Relaxed structures: Cr(110) on YVO4(100) (zircon structure)

The metal film is strained to fit the substrate, and the learned potential PET-MAD placed it. DFT then relaxed the substrate's upper half and the film's two nearest planes, with the rest of the film rigid.

The substrate's slab alone (72 O, 18 V and 18 Y atoms), relaxed in r2SCAN+rVV10:
108
Lattice="6.2718 0 0 0 21.3139 0 0 0 27.7527" pbc="T T F"
O 4.305 0.005 5.5
O 3.535 3.553 5.5
O 4.305 7.109 5.5
O 3.535 10.658 5.5
O 4.305 14.214 5.5
O 3.535 17.762 5.5
O 2.007 1.301 6.636
O 5.835 2.253 6.631
O 5.833 4.854 6.63
O 2.008 5.805 6.63
O 2.007 8.405 6.636
O 5.835 9.358 6.631
O 5.833 11.959 6.63
O 2.008 12.909 6.63
O 2.007 15.51 6.636
O 5.835 16.463 6.631
O 5.833 19.064 6.63
O 2.008 20.014 6.63
V 3.151 0.001 6.69
V 4.69 3.554 6.689
V 3.151 7.105 6.69
V 4.69 10.659 6.689
V 3.151 14.21 6.69
V 4.69 17.763 6.689
Y 6.233 0.001 6.82
Y 1.607 3.552 6.821
Y 6.233 7.105 6.82
Y 1.607 10.657 6.821
Y 6.233 14.21 6.82
Y 1.607 17.761 6.821
O 3.634 3.553 8.068
O 4.208 7.101 8.069
O 3.634 10.658 8.068
O 4.208 14.206 8.069
O 3.634 17.763 8.068
O 4.208 21.311 8.069
O 0.472 -0.001 9.008
O 1.096 3.552 9.008
O 0.472 7.104 9.008
O 1.096 10.657 9.008
O 0.472 14.209 9.008
O 1.096 17.762 9.008
V 1.568 0 10.316
Y 4.704 0 10.316
O 2.658 1.311 10.316
O 5.182 2.241 10.316
V 0 3.552 10.316
Y 3.136 3.552 10.316
O 5.182 4.863 10.316
O 2.658 5.794 10.316
V 1.568 7.105 10.316
Y 4.704 7.105 10.316
O 2.658 8.416 10.316
O 5.182 9.346 10.316
V 0 10.657 10.316
Y 3.136 10.657 10.316
O 5.182 11.968 10.316
O 2.658 12.898 10.316
V 1.568 14.209 10.316
Y 4.704 14.209 10.316
O 2.658 15.52 10.316
O 5.182 16.451 10.316
V 0 17.762 10.316
Y 3.136 17.762 10.316
O 5.182 19.073 10.316
O 2.658 20.003 10.316
O 0.469 0 11.624
O 1.098 3.552 11.625
O 0.469 7.105 11.624
O 1.098 10.656 11.625
O 0.469 14.209 11.624
O 1.098 17.761 11.625
O 3.635 3.554 12.564
O 4.204 7.101 12.563
O 3.635 10.658 12.564
O 4.204 14.205 12.563
O 3.635 17.763 12.564
O 4.204 21.31 12.563
Y 6.231 -0.001 13.813
Y 1.605 3.552 13.813
Y 6.231 7.104 13.813
Y 1.605 10.656 13.813
Y 6.231 14.208 13.813
Y 1.605 17.761 13.813
V 3.149 -0.001 13.942
V 4.688 3.553 13.945
V 3.149 7.104 13.942
V 4.688 10.657 13.945
V 3.149 14.209 13.942
V 4.688 17.762 13.945
O 2.005 1.3 13.994
O 5.831 2.252 14.004
O 5.83 4.854 14.004
O 2.005 5.805 14
O 2.005 8.405 13.994
O 5.831 9.357 14.004
O 5.83 11.958 14.004
O 2.005 12.91 14
O 2.005 15.51 13.994
O 5.831 16.462 14.004
O 5.83 19.063 14.004
O 2.005 20.015 14
O 4.303 0.002 15.132
O 3.529 3.551 15.131
O 4.303 7.107 15.132
O 3.529 10.655 15.131
O 4.303 14.211 15.132
O 3.529 17.76 15.131

The strained film alone (80 Cr atoms), relaxed in r2SCAN+rVV10:
80
Lattice="6.2718 0 0 0 21.3139 0 0 0 27.7527" pbc="T T F"
Cr 1.746 0.518 17.418
Cr 4.882 0.518 17.418
Cr 0.178 2.649 17.418
Cr 3.314 2.649 17.418
Cr 1.746 4.78 17.418
Cr 4.882 4.78 17.418
Cr 0.178 6.912 17.418
Cr 3.314 6.912 17.418
Cr 1.746 9.043 17.418
Cr 4.882 9.043 17.418
Cr 0.178 11.175 17.418
Cr 3.314 11.175 17.418
Cr 1.746 13.306 17.418
Cr 4.882 13.306 17.418
Cr 0.178 15.437 17.418
Cr 3.314 15.437 17.418
Cr 1.746 17.569 17.418
Cr 4.882 17.569 17.418
Cr 0.178 19.7 17.418
Cr 3.314 19.7 17.418
Cr 0.178 0.518 19.467
Cr 3.314 0.518 19.467
Cr 1.746 2.649 19.467
Cr 4.882 2.649 19.467
Cr 0.178 4.78 19.467
Cr 3.314 4.78 19.467
Cr 1.746 6.912 19.467
Cr 4.882 6.912 19.467
Cr 0.178 9.043 19.467
Cr 3.314 9.043 19.467
Cr 1.746 11.175 19.467
Cr 4.882 11.175 19.467
Cr 0.178 13.306 19.467
Cr 3.314 13.306 19.467
Cr 1.746 15.437 19.467
Cr 4.882 15.437 19.467
Cr 0.178 17.569 19.467
Cr 3.314 17.569 19.467
Cr 1.746 19.7 19.467
Cr 4.882 19.7 19.467
Cr 1.746 0.518 21.526
Cr 4.881 0.518 21.526
Cr 0.178 2.649 21.526
Cr 3.313 2.649 21.526
Cr 1.746 4.78 21.526
Cr 4.881 4.78 21.526
Cr 0.178 6.912 21.526
Cr 3.313 6.912 21.526
Cr 1.746 9.043 21.526
Cr 4.881 9.043 21.526
Cr 0.178 11.175 21.526
Cr 3.313 11.175 21.526
Cr 1.746 13.306 21.526
Cr 4.881 13.306 21.526
Cr 0.178 15.437 21.526
Cr 3.313 15.437 21.526
Cr 1.746 17.569 21.526
Cr 4.881 17.569 21.526
Cr 0.178 19.7 21.526
Cr 3.313 19.7 21.526
Cr 0.178 0.518 23.609
Cr 3.313 0.518 23.609
Cr 1.746 2.649 23.609
Cr 4.881 2.649 23.609
Cr 0.178 4.78 23.609
Cr 3.313 4.78 23.609
Cr 1.746 6.912 23.609
Cr 4.881 6.912 23.609
Cr 0.178 9.043 23.609
Cr 3.313 9.043 23.609
Cr 1.746 11.175 23.609
Cr 4.881 11.175 23.609
Cr 0.178 13.306 23.609
Cr 3.313 13.306 23.609
Cr 1.746 15.437 23.609
Cr 4.881 15.437 23.609
Cr 0.178 17.569 23.609
Cr 3.313 17.569 23.609
Cr 1.746 19.7 23.609
Cr 4.881 19.7 23.609
